Relaxed surfaces of CsGaTe2 (C2/c)

Miller indices refer to the conventional cell with roughly a = 12.0 Å, b = 12.0 Å, c = 18.0 Å, beta = 99.5°. A slab's termination, or an adsorbate's site, needn't be the most stable one. Unless it was free, the lattice is the bulk crystal's, which may come from another functional.

A (001) slab (8 Cs, 8 Ga and 16 Te atoms), relaxed in r2SCAN:
32
Lattice="8.4806 0 0 -0.0003 8.4806 0 0 0 31.4061" pbc="T T F"
Te 3.173 0 8.13
Te 7.414 8.479 8.199
Cs 7.413 4.238 8.733
Cs 3.173 4.236 8.867
Ga 1.089 8.479 9.755
Ga 5.257 8.479 9.755
Te 0.98 2.162 11.244
Te 5.366 2.162 11.244
Te 0.982 6.314 11.242
Te 5.364 6.314 11.242
Ga 3.173 2.086 12.654
Ga 3.173 6.39 12.657
Cs 7.414 8.474 13.8
Cs 7.414 4.244 13.9
Te 3.173 4.237 14.23
Te 3.173 0 14.29
Te 7.421 2.113 17.116
Te 7.42 6.357 17.176
Cs 3.179 6.35 17.506
Cs 3.18 2.119 17.606
Ga 7.42 4.204 18.749
Ga 7.42 0.027 18.752
Te 1.131 4.28 20.164
Te 5.229 4.28 20.164
Te 1.132 8.432 20.162
Te 5.227 8.432 20.162
Ga 1.024 2.115 21.651
Ga 5.336 2.115 21.651
Cs 7.42 6.358 22.54
Cs 3.18 6.355 22.673
Te 3.18 2.115 23.207
Te 7.42 2.113 23.276

A (110) slab (16 Cs, 16 Ga and 32 Te atoms), relaxed in r2SCAN:
64
Lattice="8.4806 0 0 -2.1129 18.0152 0 0 0 34.5652" pbc="T T F"
Te 0.08 5.764 8.271
Te 4.171 5.777 8.273
Ga 6.362 4.642 8.82
Cs 2.127 2.831 9.945
Te 6.36 2.407 10.097
Ga -0.012 6.795 10.687
Ga 4.269 6.815 10.687
Te 2.119 8.347 11.007
Te 6.379 8.391 11.048
Cs 0.009 11.536 11.565
Cs 4.239 11.363 11.677
Cs 4.249 16.971 11.682
Te 0.006 17.185 11.722
Ga 6.362 3.709 12.439
Te 0.097 5.062 12.645
Te 4.153 5.075 12.642
Te 2.173 14.036 13.456
Te 6.318 14.034 13.451
Ga 0.005 15.564 13.685
Cs 2.127 2.08 14.247
Te 6.363 1.85 14.314
Cs 6.367 7.324 15.026
Cs 2.126 7.441 15.035
Te 0.001 10.713 15.323
Te 4.246 10.749 15.415
Ga 2.098 12.36 15.48
Ga 6.39 12.363 15.478
Cs 4.245 16.27 15.98
Te 0.001 16.749 16.069
Ga 6.364 3.133 16.653
Te 0.077 4.547 16.728
Te 4.171 4.547 16.727
Te 2.197 13.468 17.839
Te 6.291 13.469 17.837
Ga 0.004 14.882 17.912
Te 6.367 1.266 18.496
Cs 2.123 1.745 18.586
Ga -0.022 5.652 19.087
Ga 4.269 5.655 19.085
Te 2.122 7.266 19.151
Te 6.366 7.302 19.242
Cs 4.242 10.574 19.53
Cs 0 10.691 19.539
Cs 4.241 15.935 20.318
Te 0.005 16.165 20.251
Ga 6.362 2.452 20.88
Te 0.049 3.981 21.115
Te 4.194 3.979 21.109
Te 2.214 12.94 21.923
Te 6.27 12.953 21.92
Ga 0.006 14.306 22.126
Te 6.362 0.831 22.844
Cs 2.119 1.044 22.883
Cs 2.129 6.652 22.888
Cs 6.359 6.479 23
Te -0.012 9.624 23.517
Te 4.249 9.668 23.558
Ga 2.098 11.2 23.878
Ga 6.379 11.22 23.878
Te 0.008 15.608 24.469
Cs 4.24 15.184 24.62
Ga 0.005 13.374 25.745
Te 2.196 12.238 26.293
Te 6.288 12.251 26.294

A (10-1) slab (16 Cs, 16 Ga and 32 Te atoms), relaxed in r2SCAN:
64
Lattice="11.9936 0 0 0 20.0293 0 0 0 27.2906" pbc="T T F"
Te 4.06 4.943 8.09
Te 1.937 14.957 8.09
Ga 2.88 6.73 9.406
Ga 3.117 16.745 9.406
Cs 1.421 2.678 9.517
Cs 4.576 12.693 9.517
Te 3.853 9.063 9.715
Te 2.144 19.078 9.715
Te 6.985 2.308 9.814
Cs 9.306 9.02 9.773
Te 11.005 12.322 9.814
Cs 8.684 19.035 9.773
Ga 5.444 4.259 10.303
Ga 0.553 14.274 10.303
Te 0.73 6.331 10.777
Te 5.267 16.346 10.777
Te 6.932 6.304 11.024
Te 11.058 16.319 11.024
Ga 5.324 8.197 11.763
Ga 0.673 18.212 11.763
Cs 9.704 3.926 12.11
Cs 8.286 13.941 12.11
Te 3.795 3.648 12.347
Te 2.202 13.662 12.347
Cs 5.262 0.013 12.41
Te 11.352 0.395 12.427
Cs 0.735 10.028 12.41
Te 6.638 10.409 12.427
Ga 2.287 5.71 12.909
Ga 3.71 15.725 12.909
Te 9.715 7.684 13.516
Te 8.275 17.699 13.516
Te 3.719 7.722 13.775
Te 2.278 17.737 13.775
Ga 8.284 9.697 14.381
Ga 9.706 19.711 14.381
Te 8.199 1.744 14.943
Te 0.641 4.997 14.864
Cs 6.732 5.379 14.881
Te 9.792 11.759 14.943
Te 5.355 15.012 14.864
Cs 11.259 15.394 14.881
Cs 2.29 1.466 15.181
Cs 3.707 11.481 15.181
Ga 11.321 7.21 15.528
Ga 6.67 17.224 15.528
Te 0.935 9.103 16.267
Te 5.061 19.117 16.267
Te 6.727 9.075 16.513
Te 11.264 19.09 16.513
Ga 6.55 1.133 16.987
Ga 11.441 11.147 16.987
Te 5.008 3.084 17.476
Cs 3.309 6.386 17.518
Te 0.989 13.099 17.476
Cs 2.687 16.401 17.518
Te 9.85 6.344 17.575
Te 8.141 16.358 17.575
Cs 10.573 2.714 17.773
Cs 7.418 12.728 17.773
Ga 8.877 8.677 17.884
Ga 9.114 18.691 17.884
Te 7.934 0.45 19.201
Te 10.056 10.464 19.201

A (111) slab (16 Cs, 16 Ga and 32 Te atoms), relaxed in r2SCAN:
64
Lattice="8.4806 0 0 -2.1127 20.792 0 0 0 29.6364" pbc="T T F"
Te 0.081 13.12 8.737
Te 4.167 13.111 8.736
Ga 6.367 11.834 8.783
Cs 2.139 16.527 8.867
Cs 6.357 16.401 8.958
Cs 6.349 5.294 9.087
Te 6.373 9.329 9.097
Cs 2.125 9.533 9.198
Te 2.121 5.73 9.512
Te -0.022 2.109 9.705
Te 4.256 2.102 9.705
Te 0.001 19.11 10.3
Te 4.248 19.172 10.318
Ga 2.119 3.37 10.56
Ga 2.093 20.649 10.955
Ga -2.085 20.656 10.954
Ga -0.009 13.174 11.433
Ga 4.261 13.174 11.434
Ga 6.368 9.613 11.793
Te 2.125 14.553 12.221
Te 6.367 14.547 12.305
Te 0.103 10.817 12.487
Te 4.15 10.814 12.484
Te 6.369 7.201 12.745
Cs 6.357 3.213 12.844
Cs 2.125 7.314 12.948
Te 2.117 3.607 13.26
Te 2.199 20.711 13.591
Te 6.289 20.711 13.589
Cs 4.24 17.476 13.956
Cs 0.002 17.586 14.013
Ga 2.116 1.19 14.203
Ga 6.365 7.452 15.433
Cs 6.366 11.848 15.623
Cs 2.129 11.957 15.68
Te 0.08 8.723 16.047
Te 4.169 8.723 16.046
Te 6.364 5.035 16.377
Cs 6.357 1.328 16.688
Cs 2.124 5.429 16.792
Te 2.112 1.441 16.891
Te 6.266 18.617 17.15
Te 2.219 18.62 17.152
Te 0.002 14.887 17.331
Te 4.243 14.881 17.415
Ga 0.001 19.821 17.844
Ga 2.108 16.26 18.202
Ga 6.378 16.26 18.203
Ga -0.027 8.778 18.683
Ga 4.275 8.785 18.682
Ga 6.362 5.272 19.077
Te 2.121 10.262 19.319
Te 6.368 10.324 19.336
Te 0.022 6.533 19.932
Te 4.225 6.54 19.931
Te 6.36 2.912 20.124
Cs 4.243 19.901 20.438
Cs 2.132 3.348 20.549
Te -0.005 20.105 20.539
Cs 0.011 13.033 20.678
Cs 4.23 12.906 20.77
Te 2.202 16.323 20.9
Te 6.287 16.314 20.9
Ga 0.002 17.6 20.853

A (110) slab (16 Cs, 16 Ga and 32 Te atoms), relaxed in r2SCAN:
64
Lattice="8.4806 0 0 -2.1129 18.0152 0 0 0 32.319" pbc="T T F"
Te 2.184 13.785 8.133
Te 6.301 13.801 8.134
Te 6.365 1.958 8.819
Cs 2.115 2.075 8.83
Ga 0.006 14.771 8.953
Cs 6.359 7.391 10.006
Cs 2.131 7.566 10.22
Te -0.016 10.594 10.224
Te 4.25 10.654 10.189
Ga 2.094 12.212 10.238
Ga 6.381 12.236 10.243
Cs 4.241 16.364 10.295
Te 0.009 16.643 10.734
Ga 6.363 3.023 11.11
Te 0.061 4.546 11.278
Te 4.183 4.542 11.283
Te 2.215 13.447 12.545
Te 6.267 13.464 12.551
Ga 0.006 14.808 12.71
Te 6.365 1.269 13.119
Cs 2.121 1.758 13.189
Ga -0.016 5.686 13.64
Ga 4.262 5.688 13.643
Te 6.366 7.318 13.878
Te 2.121 7.27 13.998
Cs 4.244 10.58 14.322
Cs -0.002 10.693 14.351
Cs 4.238 15.868 14.838
Te 0.005 16.183 14.965
Ga 6.364 2.626 15.366
Te 0.068 4.031 15.656
Te 4.18 4.032 15.659
Te 2.188 12.989 16.66
Te 6.299 12.989 16.663
Ga 0.004 14.394 16.953
Te 6.362 0.837 17.354
Cs 2.129 1.153 17.481
Cs 6.369 6.327 17.968
Cs 2.123 6.44 17.997
Te 4.247 9.751 18.321
Te 0.002 9.702 18.441
Ga 2.106 11.333 18.676
Ga 6.384 11.335 18.679
Cs 4.247 15.263 19.13
Te 0.002 15.751 19.2
Ga 6.361 2.212 19.609
Te 0.1 3.557 19.768
Te 4.152 3.573 19.774
Te 2.184 12.479 21.036
Te 6.306 12.474 21.041
Ga 0.004 13.997 21.209
Te 6.359 0.378 21.585
Cs 2.127 0.656 22.024
Ga -0.013 4.784 22.076
Ga 4.273 4.808 22.081
Te 2.117 6.367 22.13
Te 6.383 6.427 22.095
Cs 4.237 9.454 22.099
Cs 0.009 9.63 22.313
Ga 6.362 2.249 23.366
Cs 4.252 14.945 23.49
Te 0.002 15.062 23.5
Te 0.067 3.22 24.185
Te 4.184 3.236 24.186

A (001) slab (16 Cs, 16 Ga and 32 Te atoms), relaxed in r2SCAN with the first 32 atoms held:
64
Lattice="8.4806 0 0 -0.0003 8.4806 0 0 0 49.2969" pbc="T T F"
Te 7.42 2.111 17.135
Te 7.422 6.358 17.18
Cs 3.182 6.352 17.497
Cs 3.185 2.117 17.614
Ga 7.422 0.019 18.768
Ga 7.421 4.209 18.762
Te 1.139 4.313 20.174
Te 5.225 4.312 20.176
Te 1.14 8.397 20.176
Te 5.224 8.398 20.178
Ga 1.037 2.116 21.584
Ga 5.328 2.116 21.59
Cs 7.42 6.352 22.738
Cs 3.185 6.355 22.854
Te 3.179 2.115 23.172
Te 7.426 2.117 23.216
Te 1.054 6.364 26.081
Te 5.301 6.366 26.125
Cs 5.295 2.125 26.443
Cs 1.061 2.129 26.559
Ga 3.152 6.365 27.707
Ga 7.443 6.365 27.713
Te 3.257 0.082 29.119
Te 7.34 0.084 29.121
Te 3.255 4.169 29.121
Te 7.342 4.168 29.123
Ga 1.059 4.272 30.535
Ga 1.059 8.461 30.529
Cs 5.295 6.363 31.683
Cs 5.299 2.129 31.8
Te 1.058 2.123 32.117
Te 1.06 6.37 32.161
Te 3.173 0 8.13
Te 7.414 8.479 8.199
Cs 7.413 4.238 8.733
Cs 3.173 4.236 8.867
Ga 1.089 8.479 9.755
Ga 5.257 8.479 9.755
Te 0.98 2.162 11.244
Te 5.366 2.162 11.244
Te 0.982 6.314 11.242
Te 5.364 6.314 11.242
Ga 3.173 2.086 12.654
Ga 3.173 6.39 12.657
Cs 7.414 8.474 13.8
Cs 7.414 4.244 13.9
Te 3.173 4.237 14.23
Te 3.173 0 14.29
Te 5.308 0 35.007
Te 5.307 4.244 35.066
Cs 1.066 4.237 35.397
Cs 1.067 0.006 35.497
Ga 5.307 2.091 36.64
Ga 5.307 6.394 36.643
Te 3.116 2.167 38.055
Te 7.498 2.167 38.055
Te 3.114 6.319 38.053
Te 7.5 6.319 38.053
Ga 3.223 0.002 39.542
Ga 7.391 0.002 39.542
Cs 5.307 4.245 40.43
Cs 1.067 4.242 40.564
Te 1.067 0.002 41.098
Te 5.307 0 41.167
